Relaxed point defects in Zr3NiAs2 (Pnma)

Each is one defect in a periodic cell, named by the atoms that it adds and removes. Nearby atoms may have rearranged, and its site needn't be the most stable one. Unless it was free, the lattice is the bulk crystal's, which may come from another functional.

One interstitial S atom (As24Ni12SZr36), relaxed in r2SCAN with the lattice free:
73
Lattice="0.1373 0 10.7002 10.8597 0 0.1419 0 11.3159 0" pbc="T T T"
Zr 4.275 0.94 0.649
Zr 3.984 4.703 0.819
Zr 3.984 8.493 0.819
Zr 0.357 0.94 1.105
Zr 0.508 4.682 1.225
Zr 0.508 8.515 1.225
Ni 6.825 0.94 1.444
Ni 6.792 4.733 1.384
Ni 6.792 8.464 1.384
As 5.736 2.849 2.129
As 5.695 6.598 2.118
As 5.736 10.348 2.129
S 2.557 0.94 2.286
Zr 8.579 2.85 2.299
Zr 8.579 10.347 2.299
Zr 8.569 6.598 2.365
As 0.249 2.842 3.287
As 0.339 6.598 3.266
As 0.249 10.355 3.287
Zr 3.37 6.598 3.485
Zr 3.473 2.855 3.562
Zr 3.473 10.341 3.562
Ni 1.648 4.685 3.731
Ni 1.648 8.512 3.731
Ni 1.424 0.94 4.072
Zr 6.117 0.94 4.199
Zr 6.089 4.726 4.178
Zr 6.089 8.471 4.178
Zr 9.639 0.94 4.782
Zr 9.679 4.73 4.762
Zr 9.679 8.467 4.762
As 7.61 2.841 5.483
As 7.629 6.598 5.458
As 7.61 10.355 5.483
As 3.455 0.94 5.626
As 3.414 4.744 5.582
As 3.414 8.453 5.582
Zr 1.377 2.852 5.98
Zr 1.347 6.598 5.952
Zr 1.377 10.345 5.98
Ni 9.559 2.82 6.751
Zr 5.023 2.855 6.773
Zr 5.038 6.598 6.775
Ni 9.521 6.598 6.808
Zr 5.023 10.342 6.773
Ni 9.559 10.376 6.751
As 10.715 0.94 7.464
As 10.69 4.719 7.455
As 10.69 8.477 7.455
Zr 7.862 0.94 7.72
Zr 7.817 4.704 7.683
Zr 7.817 8.493 7.683
Zr 2.441 0.94 8.387
Zr 2.413 4.748 8.38
Zr 2.413 8.449 8.38
As 5.298 0.94 8.737
As 5.256 4.723 8.806
As 5.256 8.473 8.806
Zr 10.331 2.835 9.447
Zr 10.331 10.362 9.447
Ni 4.142 2.827 9.506
Zr 10.38 6.598 9.471
Ni 4.142 10.37 9.506
Ni 4.146 6.598 9.552
Zr 6.82 2.855 10.114
Zr 6.819 6.598 10.126
Zr 6.82 10.342 10.114
As 2.024 2.876 10.421
As 2.024 10.32 10.421
As 2.077 6.598 10.545
As 8.807 0.94 10.728
As 8.891 4.725 10.81
As 8.891 8.471 10.81
